Relaxed crystal structures

SrZn3Ga (I4mm), relaxed in r2SCAN:
{"group": "I4mm", "cell": {"a": 4.352, "c": 10.587}, "sites": [["Sr", "2a", 0, 0, 0], ["Zn", "2a", 0, 0, 0.3788], ["Zn", "4b", 0, 0.5, 0.2496], ["Ga", "2a", 0, 0, 0.6213]]}

SrZn3Ga (I4mm), relaxed in PBEsol:
{"group": "I4mm", "cell": {"a": 4.312, "c": 10.509}, "sites": [["Sr", "2a", 0, 0, 0], ["Zn", "2a", 0, 0, 0.3791], ["Zn", "4b", 0, 0.5, 0.2499], ["Ga", "2a", 0, 0, 0.6201]]}

ThZn3Ga (I4mm), relaxed in r2SCAN:
{"group": "I4mm", "cell": {"a": 4.213, "c": 10.461}, "sites": [["Th", "2a", 0, 0, 0], ["Zn", "2a", 0, 0, 0.3797], ["Zn", "4b", 0, 0.5, 0.2512], ["Ga", "2a", 0, 0, 0.614]]}

LiNi3Ga (Pnma), relaxed in r2SCAN:
{"group": "Pnma", "cell": {"a": 4.935, "b": 3.667, "c": 12.322}, "sites": [["Li", "4c", 0.1186, 0.25, 0.0452], ["Ni", "4c", 0.1288, 0.25, 0.8441], ["Ni", "4c", 0.1205, 0.25, 0.4463], ["Ni", "4c", 0.1249, 0.25, 0.2496], ["Ga", "4c", 0.1262, 0.25, 0.6467]]}

Ni3CuGa (Pnma), relaxed in r2SCAN:
{"group": "Pnma", "cell": {"a": 4.984, "b": 3.616, "c": 12.35}, "sites": [["Cu", "4c", 0.1311, 0.25, 0.0484], ["Ni", "4c", 0.0986, 0.25, 0.8497], ["Ni", "4c", 0.1357, 0.25, 0.4488], ["Ni", "4c", 0.1622, 0.25, 0.2492], ["Ga", "4c", 0.0945, 0.25, 0.6503]]}
